Relaxed structures from a DFT study of N on O's site in amorphous In-Zn oxide (In:Zn = 5:1)

They can include metastable forms and reference structures, such as a clean host or a free molecule. Learned potentials proposed many of the starting structures, and made any amorphous part.

A periodic cell (In60NO101Zn12, charge +1), relaxed in r2SCAN:
174
Lattice="13.2377 0 0 0 13.2377 0 0 0 13.2377" pbc="T T T"
In 3.186 12.907 0.047
O 12.038 4.233 0.151
O 9.426 0.901 0.318
In 2.703 4.945 0.34
O 11.332 7.3 0.32
In 5.356 8.235 0.369
O 4.994 11.988 0.404
O 12.339 0.787 0.498
O 0.724 9.419 0.455
O 6.713 1.742 0.728
In 12.981 6.069 0.707
In 7.574 13.108 0.781
O 3.586 9.206 0.931
O 3.558 1.451 0.964
In 13.15 2.635 1.002
In 11.932 9.322 0.963
In 8.902 7.112 1.075
O 4.417 3.968 1.219
Zn 0.883 11.307 1.152
O 9.206 11.514 1.184
O 7.579 4.324 1.282
O 6.734 7.013 1.31
In 10.824 12.955 1.372
O 1.732 6.383 1.667
O 1.654 3.59 1.781
O 6.175 9.598 1.806
In 5.76 5.327 1.864
O 12.272 11.348 1.914
O 2.559 11.849 2.082
In 4.62 11.01 2.24
In 2.776 8.065 2.487
O 6.723 12.067 2.479
In 7.277 2.74 2.587
O 8.668 8.57 2.63
In 3.515 2.53 2.679
O 12.023 2.761 2.748
O 9.609 6.06 2.728
In 8.072 10.525 2.712
O 12.638 5.753 2.809
O 11.812 8.829 2.94
O 4.431 6.706 2.965
In 10.938 4.506 3.14
O 8.105 0.912 3.166
O 11.104 0.17 3.399
In 1.328 4.827 3.433
In 5.953 8.296 3.413
O 5.438 1.937 3.572
O 6.404 4.519 3.716
O 9.072 3.489 3.756
O 1.447 8.902 3.823
O 4.129 9.388 3.769
O 2.188 1.41 3.942
In 13.109 7.562 4.013
In 11.864 11.472 4.005
In 6.377 0.11 4.11
In 12.977 1.48 4.092
In 10.108 8.535 4.076
In 2.453 12.564 4.056
O 3.315 4.11 4.193
In 8.173 5.551 4.158
O 4.601 12.172 4.158
In 9.726 1.509 4.27
O 9.772 10.706 4.274
O 0.284 12.798 4.572
O 6.989 9.775 4.705
O 0.551 3.355 4.907
O 1.226 6.258 4.872
O 6.456 6.918 4.879
In 4.632 5.699 4.959
O 10.92 4.925 5.213
Zn 5.512 2.785 5.326
O 9.043 7.155 5.293
Zn 5.493 10.92 5.424
O 11.439 2.076 5.471
O 11.667 8.034 5.468
In 2.752 9.333 5.476
In 2.38 2.715 5.73
O 2.234 11.356 5.718
O 9.451 0.232 5.954
O 7.265 2.113 5.99
O 6.942 12.34 5.977
O 12.115 11.046 6.073
In 8.964 11.399 6.131
O 3.582 7.177 6.201
In 7.487 8.294 6.169
In 12.337 3.887 6.282
O 5.617 4.457 6.412
O 4.164 1.951 6.496
In 10.6 6.441 6.544
O 4.57 9.909 6.743
In 0.599 12.243 6.75
In 1.674 6.238 6.898
O 1.12 8.499 6.875
O 8.969 9.521 7.033
O 1.409 1.126 7.107
In 7.828 3.727 7.116
O 2.519 4.333 7.098
In 12.343 9.281 7.083
In 10.739 1.272 7.25
O 12.763 5.666 7.268
In 7.706 0.608 7.379
O 8.881 5.442 7.495
Zn 4.752 8.015 7.496
Zn 3.279 0.801 7.803
O 6.597 7.678 7.919
In 4.378 3.848 8.049
O 12.241 0.094 8.058
O 11.874 2.933 8.124
O 11.18 7.718 8.079
O 9.136 2.293 8.177
O 9.066 12.279 8.237
O 1.073 10.929 8.373
Zn 4.532 10.822 8.495
In 0.284 1.836 8.812
In 1.853 8.949 8.803
O 6.752 4.067 8.911
In 9.667 8.993 8.928
O 3.53 12.471 8.873
In 7.468 6.095 8.968
O 11.421 10.166 8.996
O 1.359 6.809 9.06
O 3.911 8.89 9.082
O 3.936 2.147 9.216
In 12.497 6.407 9.201
O 6.865 0.805 9.353
O 4.125 5.415 9.436
In 11.107 12.204 9.398
Zn 10.49 3.206 9.662
O 5.862 11.541 9.786
Zn 4.941 0.36 9.861
O 1.132 3.623 9.893
O 9.035 7.237 9.977
In 7.874 12.125 10.033
Zn 7.319 2.567 10.075
O 1.365 0.682 10.183
In 1.813 11.803 10.203
O 11.413 4.971 10.37
O 8.547 10.017 10.396
In 2.329 5.588 10.527
Zn 4.678 7.762 10.465
O 6.32 6.615 10.685
O 12.016 7.748 10.746
O 1.197 9.531 10.677
O 12.769 11.951 10.692
O 11.767 1.901 10.801
In 2.621 2.283 10.906
Zn 5.251 4.883 10.947
In 12.421 9.819 10.938
O 9.782 12.635 10.95
O 9.057 2.835 11.061
In 7.635 8.194 11.265
In 12.891 3.785 11.467
O 3.303 10.959 11.535
O 4.163 0.868 11.634
In 10.546 6.595 11.609
O 6.343 3.458 11.662
N 3.272 7.26 11.742
Zn 10.059 1.21 11.777
O 3.53 3.985 11.824
O 5.777 9.064 11.763
In 5.392 11.133 11.797
In 13.172 0.442 11.876
O 0.989 5.411 12.25
O 7.399 11.922 12.191
O 0.969 2.316 12.399
In 2.366 9.168 12.4
In 9.203 10.73 12.424
O 11.213 10.287 12.527
O 8.925 5.829 12.568
In 8.191 3.859 12.661
O 1.314 12.336 12.737
O 4.054 6.599 12.879
O 8.741 8.685 12.901
In 5.005 2.38 12.978

A periodic cell (In60NO101Zn12, charge +1), relaxed in HSE06:
174
Lattice="13.2377 0 0 0 13.2377 0 0 0 13.2377" pbc="T T T"
O 12.079 4.197 0.133
In 3.193 12.964 0.086
O 9.46 0.85 0.324
O 11.432 7.287 0.251
In 2.721 4.931 0.35
In 5.311 8.226 0.393
O 0.739 9.457 0.448
O 4.925 11.92 0.393
O 12.384 0.743 0.517
In 13 6.021 0.708
O 6.682 1.683 0.773
In 7.612 13.098 0.773
O 3.554 9.199 0.94
In 11.965 9.301 0.938
O 3.599 1.477 0.999
In 13.168 2.612 0.997
O 6.75 6.933 1.018
In 8.883 7.113 1.062
Zn 0.881 11.328 1.148
O 4.44 3.994 1.243
O 9.214 11.486 1.192
O 7.577 4.271 1.26
In 10.848 12.927 1.379
O 1.733 6.357 1.689
O 1.661 3.58 1.784
In 5.805 5.355 1.835
O 6.132 9.534 1.875
O 12.268 11.323 1.971
O 2.545 11.881 2.096
In 4.579 10.987 2.234
O 6.729 12.042 2.44
In 2.757 8.045 2.479
In 7.268 2.734 2.589
O 8.647 8.552 2.629
In 3.549 2.56 2.702
O 12.032 2.766 2.727
O 9.581 6.01 2.672
In 8.048 10.492 2.688
O 12.632 5.702 2.788
O 4.477 6.743 2.931
O 11.776 8.688 2.855
In 10.925 4.487 3.139
O 8.084 0.915 3.189
O 11.067 0.19 3.401
In 1.315 4.804 3.435
In 5.852 8.351 3.537
O 5.461 1.952 3.617
O 6.417 4.561 3.69
O 9.063 3.485 3.769
O 1.426 8.823 3.831
O 4.05 9.409 3.779
O 2.252 1.427 3.957
In 13.076 7.511 3.987
In 10.112 8.568 4.048
In 11.85 11.543 4.042
In 6.359 0.085 4.058
In 12.915 1.506 4.103
In 8.183 5.559 4.14
O 4.599 12.16 4.134
In 2.449 12.599 4.051
O 3.303 4.136 4.195
In 9.681 1.504 4.303
O 9.769 10.708 4.29
O 0.27 12.863 4.583
O 6.97 9.784 4.753
O 0.538 3.322 4.914
In 4.659 5.674 4.949
O 1.13 6.195 4.896
O 6.453 6.925 4.891
O 10.945 4.95 5.195
O 9.054 7.168 5.244
Zn 5.538 2.744 5.395
O 11.659 8.057 5.434
O 11.389 2.118 5.465
In 2.694 9.354 5.473
Zn 5.476 10.956 5.47
In 2.372 2.707 5.723
O 2.194 11.371 5.675
O 9.469 0.218 5.981
O 6.935 12.374 5.957
O 7.301 2.134 6.063
O 12.17 11.048 6.064
In 8.913 11.394 6.133
O 3.566 7.148 6.166
In 7.519 8.278 6.171
In 12.346 3.914 6.278
O 5.588 4.444 6.432
O 4.138 1.967 6.519
In 10.597 6.46 6.513
O 4.506 9.929 6.739
In 0.613 12.253 6.766
In 1.665 6.239 6.888
O 1.111 8.518 6.894
O 8.959 9.527 7.048
O 1.405 1.112 7.127
O 2.462 4.319 7.093
In 12.328 9.276 7.05
In 10.756 1.298 7.248
In 7.863 3.732 7.178
O 12.738 5.685 7.268
In 7.725 0.602 7.403
O 8.86 5.486 7.445
Zn 4.724 8.027 7.459
Zn 3.264 0.816 7.835
O 6.573 7.677 7.876
In 4.309 3.848 8.029
O 11.166 7.739 8.039
O 12.221 0.103 8.062
O 11.917 2.935 8.106
O 9.182 2.304 8.208
O 9.014 12.259 8.237
O 1.132 10.96 8.385
Zn 4.512 10.812 8.53
In 0.296 1.836 8.824
In 1.842 8.956 8.817
In 7.465 6.138 8.948
In 9.677 9.002 8.94
O 3.562 12.492 8.893
O 6.818 4.109 8.953
O 11.417 10.191 8.977
O 1.35 6.803 9.053
O 3.896 8.87 9.067
O 3.944 2.163 9.23
In 12.487 6.434 9.181
O 6.882 0.807 9.366
O 4.103 5.377 9.438
In 11.105 12.216 9.397
Zn 10.529 3.206 9.684
O 5.873 11.529 9.809
Zn 4.954 0.378 9.881
O 1.151 3.605 9.906
O 9.018 7.253 9.966
In 7.872 12.104 10.048
Zn 7.348 2.57 10.091
O 1.38 0.687 10.185
In 1.836 11.818 10.209
O 11.458 4.992 10.375
O 8.561 10.008 10.418
In 2.337 5.617 10.538
Zn 4.683 7.798 10.488
O 6.316 6.635 10.663
O 11.955 7.802 10.669
O 1.158 9.509 10.673
O 12.767 11.97 10.69
O 11.79 1.909 10.81
In 2.637 2.294 10.917
Zn 5.275 4.867 10.912
In 12.407 9.849 10.922
O 9.777 12.643 10.927
O 9.079 2.841 11.09
In 7.642 8.173 11.3
O 3.312 10.884 11.45
In 12.926 3.78 11.464
In 10.579 6.617 11.601
O 4.172 0.89 11.662
O 6.366 3.46 11.679
N 3.259 7.276 11.746
Zn 10.063 1.207 11.779
O 3.555 3.972 11.849
O 5.798 9.059 11.805
In 5.381 11.113 11.797
In 13.197 0.44 11.878
O 7.402 11.899 12.212
O 1.022 5.395 12.255
O 0.985 2.298 12.404
In 2.353 9.175 12.38
In 9.216 10.716 12.431
O 11.232 10.304 12.536
In 8.207 3.92 12.634
O 8.985 5.837 12.559
O 1.367 12.343 12.716
O 3.981 6.628 12.882
O 8.817 8.664 12.88
In 5.028 2.401 12.997

A periodic cell (In60NO101Zn12, net moment 1 μB), relaxed in r2SCAN:
174
Lattice="13.2377 0 0 0 13.2377 0 0 0 13.2377" pbc="T T T"
O 0.429 9.533 0.111
In 3.171 12.871 0.066
O 12.002 4.263 0.155
O 9.323 1.037 0.296
O 11.293 7.292 0.32
In 5.704 8.287 0.308
O 12.188 0.894 0.433
In 2.686 4.868 0.395
O 5.02 11.985 0.418
In 12.984 6.096 0.687
O 6.667 1.798 0.755
In 7.501 13.154 0.787
O 3.716 9.103 0.864
O 3.54 1.411 0.984
In 13.106 2.662 1.006
In 8.99 7.121 1.033
In 11.651 9.356 1.068
Zn 0.756 11.314 1.109
O 9.114 11.635 1.124
O 4.386 3.921 1.322
O 7.596 4.38 1.303
In 10.714 13.067 1.361
O 1.788 6.415 1.546
O 1.615 3.578 1.808
In 5.749 5.422 1.753
O 12.132 11.406 1.794
O 6.281 9.53 1.867
O 9.5 8.969 2.027
O 2.524 11.718 2.055
O 7.171 6.979 2.235
In 4.665 10.967 2.224
In 2.891 8.012 2.452
O 6.749 12.025 2.496
In 7.224 2.802 2.626
In 3.513 2.483 2.712
In 8.145 10.485 2.69
O 12.053 2.803 2.794
O 12.7 5.801 2.811
O 9.804 6.256 2.798
O 4.422 6.664 3.038
O 8.092 0.957 3.142
O 12.074 9.06 3.088
In 10.954 4.555 3.173
O 11.078 0.18 3.388
In 1.303 4.756 3.488
In 5.912 8.233 3.528
O 5.428 1.911 3.591
O 9.085 3.55 3.688
O 6.34 4.541 3.705
O 1.58 8.838 3.795
O 4.182 9.415 3.763
O 2.126 1.36 3.92
In 8.046 5.739 3.899
In 10.225 8.451 3.922
In 11.843 11.406 3.935
In 2.452 12.513 4.009
In 6.396 0.1 4.098
In 12.979 1.446 4.099
In 13.214 7.574 4.07
O 4.607 12.157 4.114
O 3.284 4.044 4.238
In 9.717 1.56 4.255
O 9.764 10.646 4.252
O 0.253 12.726 4.52
O 7.087 9.721 4.631
O 1.292 6.215 4.887
O 0.564 3.312 4.967
In 4.64 5.614 4.979
O 6.381 6.916 5.095
O 10.951 4.899 5.241
O 9.023 7.249 5.157
Zn 5.461 2.681 5.386
Zn 5.553 10.906 5.357
O 11.442 2.042 5.483
O 11.684 7.98 5.451
In 2.796 9.315 5.479
O 2.224 11.327 5.69
In 2.396 2.668 5.778
O 9.446 0.228 5.914
O 7.275 2.088 5.943
O 6.974 12.303 5.947
O 12.038 11.037 6.06
In 9.041 11.391 6.127
O 3.593 7.16 6.24
In 7.543 8.319 6.205
In 12.332 3.85 6.318
O 4.122 1.689 6.375
O 5.574 4.35 6.446
In 10.535 6.453 6.472
O 4.635 9.913 6.69
In 0.56 12.216 6.699
O 1.099 8.493 6.835
In 1.713 6.19 6.918
In 7.815 3.739 7.035
O 1.364 1.089 7.113
O 2.608 4.296 7.144
In 12.323 9.274 7.077
O 9.021 9.535 7.078
In 10.73 1.209 7.256
O 12.824 5.622 7.265
In 7.709 0.605 7.353
O 8.821 5.495 7.414
Zn 4.806 8.023 7.474
Zn 3.252 0.731 7.783
O 11.165 7.669 8.043
O 6.651 7.782 7.987
O 12.222 0.044 8.099
O 9.14 2.318 8.111
O 11.862 2.888 8.133
In 4.437 3.916 8.204
O 9.079 12.306 8.221
O 1.037 10.934 8.318
Zn 4.542 10.826 8.448
In 0.26 1.797 8.826
In 1.827 8.939 8.768
O 6.76 4.068 8.852
In 7.452 6.085 8.937
O 3.503 12.437 8.892
O 1.359 6.8 9.031
O 3.894 8.928 9.011
In 9.74 8.981 8.967
O 11.493 10.103 9.058
O 3.906 2.127 9.183
In 12.495 6.39 9.162
O 6.857 0.853 9.331
In 11.142 12.121 9.464
Zn 10.452 3.179 9.626
O 4.133 5.404 9.621
O 5.866 11.586 9.739
Zn 4.93 0.386 9.839
O 1.133 3.601 9.901
O 9.035 7.243 9.996
In 7.884 12.191 10.021
Zn 7.247 2.628 10.098
O 1.342 0.662 10.204
In 1.759 11.786 10.157
O 11.399 4.938 10.324
O 8.538 10.056 10.373
In 2.267 5.562 10.539
Zn 4.547 7.771 10.462
O 6.273 6.698 10.558
O 1.243 9.6 10.626
O 11.764 1.907 10.784
O 12.048 7.688 10.75
O 12.753 11.889 10.816
In 2.613 2.275 10.915
O 9.776 12.684 10.928
O 9.027 2.853 11.033
In 7.486 8.317 11.013
In 12.502 9.74 11.203
Zn 5.24 5.167 11.381
In 12.858 3.769 11.464
N 2.994 7.388 11.544
O 4.166 0.881 11.633
In 10.545 6.531 11.564
O 5.616 9.142 11.631
O 3.22 11.106 11.636
O 6.326 3.524 11.692
In 5.328 11.204 11.744
Zn 10.037 1.228 11.761
In 13.142 0.463 11.89
O 3.516 3.966 11.921
O 7.337 11.972 12.154
O 0.963 5.355 12.259
O 0.952 2.329 12.412
In 2.36 9.236 12.431
O 10.897 9.988 12.47
In 8.975 10.631 12.496
O 8.967 5.787 12.607
In 8.194 3.789 12.712
O 1.242 12.456 12.866
In 4.96 2.413 12.999
O 8.04 8.633 12.971
O 5.132 6.318 13.179

A periodic cell (In60NO101Zn12, net moment 1 μB), relaxed in HSE06:
174
Lattice="13.2377 0 0 0 13.2377 0 0 0 13.2377" pbc="T T T"
O 12.022 4.237 0.143
O 0.431 9.566 0.091
In 3.174 12.897 0.079
O 9.356 0.975 0.302
O 11.325 7.283 0.29
In 5.661 8.285 0.308
O 12.217 0.85 0.447
In 2.637 4.783 0.411
O 4.966 11.93 0.409
In 12.973 6.059 0.703
O 6.644 1.744 0.792
In 7.542 13.145 0.786
O 3.675 9.062 0.856
O 3.567 1.41 1.013
In 13.09 2.637 1.003
In 8.988 7.132 1.048
In 11.685 9.341 1.054
Zn 0.757 11.329 1.113
O 9.129 11.606 1.14
O 4.378 3.921 1.331
O 7.575 4.349 1.275
In 10.735 13.03 1.364
O 1.784 6.36 1.55
In 5.75 5.413 1.744
O 1.598 3.533 1.829
O 6.252 9.515 1.855
O 12.143 11.378 1.868
O 9.471 8.958 2.062
O 2.514 11.727 2.069
O 7.165 6.973 2.224
In 4.636 10.943 2.219
In 2.885 7.962 2.44
O 6.753 12.011 2.464
In 7.237 2.792 2.618
In 3.542 2.48 2.736
In 8.129 10.473 2.686
O 12.075 2.804 2.796
O 12.697 5.745 2.807
O 9.783 6.187 2.754
O 4.429 6.653 3.031
O 12.072 8.917 3.016
O 8.077 0.951 3.163
In 10.943 4.526 3.192
O 11.056 0.197 3.384
In 1.293 4.721 3.496
In 5.901 8.226 3.512
O 5.446 1.918 3.623
O 9.095 3.513 3.684
O 6.36 4.54 3.688
O 4.173 9.4 3.748
O 1.588 8.747 3.8
O 2.168 1.368 3.943
In 8.041 5.752 3.866
In 10.242 8.504 3.936
In 11.822 11.495 3.982
In 2.451 12.535 4
In 6.375 0.082 4.051
In 12.963 1.48 4.127
In 13.199 7.516 4.058
O 4.601 12.146 4.082
O 3.278 4.053 4.238
In 9.692 1.544 4.275
O 9.774 10.664 4.276
O 0.245 12.788 4.542
O 7.082 9.715 4.616
O 1.221 6.153 4.915
O 0.565 3.291 4.997
In 4.653 5.609 4.973
O 6.388 6.916 5.061
O 9.038 7.257 5.114
O 10.969 4.915 5.245
Zn 5.541 10.903 5.342
Zn 5.494 2.676 5.423
O 11.689 7.992 5.439
O 11.415 2.076 5.482
In 2.779 9.313 5.452
O 2.195 11.313 5.633
In 2.409 2.677 5.781
O 9.464 0.219 5.939
O 6.959 12.327 5.91
O 7.303 2.111 6.009
O 12.114 11.028 6.042
In 8.967 11.391 6.127
O 3.575 7.151 6.215
In 7.556 8.3 6.17
In 12.34 3.875 6.328
O 4.122 1.723 6.4
O 5.553 4.365 6.46
In 10.529 6.471 6.452
O 4.599 9.934 6.675
In 0.592 12.217 6.702
In 1.705 6.192 6.921
O 1.096 8.51 6.855
O 1.369 1.08 7.132
In 7.854 3.74 7.085
In 12.321 9.268 7.054
O 9.001 9.53 7.064
O 2.586 4.299 7.151
In 10.743 1.237 7.251
O 12.814 5.635 7.283
In 7.713 0.6 7.37
O 8.814 5.52 7.388
Zn 4.783 8.048 7.44
Zn 3.252 0.763 7.809
O 6.631 7.77 7.921
O 11.154 7.688 8.018
O 12.203 0.058 8.098
O 9.178 2.327 8.142
O 11.898 2.891 8.127
In 4.411 3.929 8.198
O 8.979 12.268 8.197
O 1.094 10.969 8.323
Zn 4.536 10.836 8.457
In 0.272 1.797 8.831
In 1.823 8.951 8.772
O 6.792 4.1 8.865
In 7.445 6.12 8.905
O 3.53 12.463 8.902
O 1.348 6.805 9.035
O 3.883 8.935 8.996
In 9.735 9 8.954
O 11.477 10.131 9.024
O 3.913 2.152 9.199
In 12.485 6.425 9.155
O 6.864 0.86 9.341
In 11.156 12.135 9.462
Zn 10.482 3.184 9.646
O 4.116 5.381 9.642
O 5.87 11.583 9.768
Zn 4.94 0.403 9.857
O 1.143 3.591 9.915
O 9.029 7.257 9.97
In 7.881 12.172 10.034
Zn 7.256 2.639 10.104
O 1.347 0.669 10.211
In 1.779 11.8 10.154
O 11.428 4.971 10.338
O 8.553 10.04 10.396
O 6.277 6.72 10.527
Zn 4.563 7.802 10.455
In 2.264 5.585 10.55
O 1.216 9.607 10.612
O 12.003 7.743 10.71
O 11.777 1.929 10.803
O 12.752 11.905 10.816
In 2.621 2.287 10.921
O 9.768 12.739 10.853
In 7.508 8.294 11.042
O 9.032 2.885 11.059
In 12.494 9.769 11.202
Zn 5.234 5.174 11.377
In 12.879 3.772 11.463
N 2.986 7.417 11.519
In 10.559 6.556 11.556
O 5.644 9.141 11.647
O 3.22 11.083 11.6
O 4.162 0.9 11.653
O 6.323 3.527 11.704
In 5.325 11.19 11.75
Zn 10.026 1.242 11.762
In 13.161 0.468 11.893
O 3.511 3.955 11.946
O 7.351 11.949 12.175
O 0.968 5.355 12.26
O 0.956 2.329 12.422
In 2.344 9.25 12.41
O 10.915 10.035 12.498
In 8.966 10.593 12.527
O 8.972 5.845 12.593
In 8.182 3.889 12.666
O 1.265 12.466 12.865
In 4.976 2.411 13.021
O 8.073 8.635 12.976
O 5.2 6.319 13.168

A periodic cell (In60NO101Zn12, charge -1), relaxed in r2SCAN:
174
Lattice="13.2377 0 0 0 13.2377 0 0 0 13.2377" pbc="T T T"
In 3.373 5.644 0.094
O 0.445 9.499 0.101
In 3.207 12.881 0.083
O 12.085 4.256 0.177
O 5.37 6.422 0.205
O 9.376 0.991 0.297
O 11.321 7.282 0.303
In 5.753 8.404 0.367
O 5.032 11.942 0.413
O 12.285 0.848 0.477
In 13.091 6.097 0.548
O 6.74 1.859 0.703
In 7.529 13.171 0.787
O 3.725 9.123 0.881
O 3.648 1.387 1.033
In 13.153 2.658 1.021
Zn 0.792 11.301 1.034
In 8.979 7.09 1.095
In 11.666 9.328 1.076
O 9.107 11.624 1.157
O 4.41 4.047 1.274
In 10.764 13.021 1.337
O 7.651 4.393 1.367
O 1.882 6.396 1.46
O 12.188 11.389 1.776
In 5.851 5.423 1.95
O 1.588 3.423 1.951
O 9.5 8.973 2.024
O 6.322 9.554 1.969
O 2.538 11.743 2.038
In 4.685 10.993 2.26
O 7.275 6.98 2.453
In 2.918 8.048 2.479
O 6.749 12.065 2.507
In 3.476 2.584 2.657
O 11.919 2.722 2.748
In 7.265 2.799 2.651
O 12.767 5.839 2.711
O 9.881 6.279 2.847
In 8.166 10.522 2.753
In 11.03 4.567 3.129
O 4.433 6.692 3.121
O 12.064 9.092 3.108
O 8.113 0.963 3.16
O 11.079 0.12 3.377
In 1.377 4.822 3.399
O 5.426 1.934 3.562
In 5.945 8.25 3.625
O 9.118 3.568 3.716
O 6.411 4.519 3.837
O 1.578 8.846 3.793
O 4.192 9.435 3.797
In 10.214 8.421 3.921
In 11.875 11.386 3.92
O 2.211 1.355 3.958
In 8.151 5.693 4.017
In 13.204 7.574 4.027
In 2.454 12.516 4.002
In 6.398 0.13 4.122
In 12.989 1.458 4.051
In 9.781 1.561 4.219
O 4.615 12.171 4.154
O 3.336 4.085 4.255
O 9.774 10.627 4.285
O 0.274 12.746 4.492
O 7.106 9.752 4.718
O 0.536 3.329 4.876
O 1.271 6.221 4.865
In 4.61 5.689 5.068
O 11.013 4.903 5.199
O 6.342 6.967 5.226
O 9.029 7.253 5.214
Zn 5.434 2.773 5.314
O 11.684 7.944 5.428
Zn 5.538 10.915 5.423
O 11.473 2.019 5.479
In 2.781 9.319 5.503
In 2.347 2.663 5.708
O 2.224 11.335 5.685
O 9.428 0.237 5.903
O 7.19 2.07 5.972
O 12.078 11.041 6.035
O 6.958 12.306 5.962
In 9.037 11.371 6.16
In 12.37 3.841 6.306
O 3.534 7.189 6.298
In 7.574 8.339 6.295
O 4.121 1.923 6.535
O 5.554 4.394 6.483
In 10.568 6.403 6.489
O 4.6 9.906 6.742
In 0.572 12.215 6.707
O 1.063 8.555 6.814
In 1.619 6.225 6.912
In 12.261 9.258 7.038
O 1.381 1.079 7.096
In 7.734 3.72 7.059
O 2.416 4.285 7.08
In 10.714 1.212 7.243
O 9.067 9.529 7.168
O 12.748 5.609 7.32
In 7.689 0.589 7.36
O 8.782 5.466 7.36
Zn 4.779 8.009 7.551
Zn 3.23 0.748 7.824
In 4.248 3.792 8.042
O 11.165 7.649 8.023
O 12.226 0.052 8.075
O 9.107 2.311 8.125
O 11.844 2.872 8.114
O 6.634 7.816 8.062
O 9.058 12.302 8.207
O 1.131 11.006 8.362
Zn 4.53 10.799 8.508
In 0.265 1.803 8.807
In 1.806 8.987 8.753
O 6.758 4.06 8.92
In 7.436 6.074 8.913
O 3.562 12.465 8.932
O 1.286 6.871 8.978
O 11.523 10.148 8.981
O 3.862 8.88 9.103
In 9.841 8.911 9.095
O 6.838 0.806 9.346
O 3.866 2.125 9.251
In 12.466 6.41 9.265
O 3.992 5.364 9.39
In 11.15 12.135 9.444
Zn 10.394 3.197 9.594
O 5.908 11.498 9.746
Zn 4.921 0.425 9.882
O 1.1 3.57 9.867
O 8.958 7.174 10.008
In 7.901 12.125 10.028
Zn 7.299 2.561 10.08
O 1.335 0.665 10.199
In 1.78 11.792 10.237
O 11.247 4.937 10.273
O 8.563 9.989 10.439
In 2.175 5.604 10.475
O 6.189 6.592 10.56
Zn 4.461 7.675 10.582
O 11.688 7.878 10.624
O 1.198 9.551 10.639
O 11.733 1.914 10.786
Zn 5.23 4.845 10.826
O 12.732 11.9 10.83
O 9.768 12.724 10.868
In 2.575 2.316 10.96
In 7.422 8.242 11.002
O 9.008 2.852 11.071
In 12.483 9.774 11.241
In 12.783 3.782 11.413
O 6.299 3.453 11.648
In 10.511 6.492 11.608
O 5.596 9.1 11.638
O 3.236 10.992 11.616
O 4.144 0.903 11.672
Zn 10.022 1.231 11.745
O 0.399 5.724 11.697
In 5.326 11.173 11.731
O 3.512 4.066 11.846
N 3.026 7.125 11.773
In 13.142 0.487 11.878
O 7.349 11.939 12.175
O 0.925 2.372 12.38
In 2.367 9.074 12.383
O 10.907 10.09 12.536
In 8.931 10.545 12.566
In 8.113 3.778 12.736
O 8.952 5.759 12.675
O 1.304 12.446 12.773
In 4.941 2.48 13.03
O 7.997 8.577 12.985
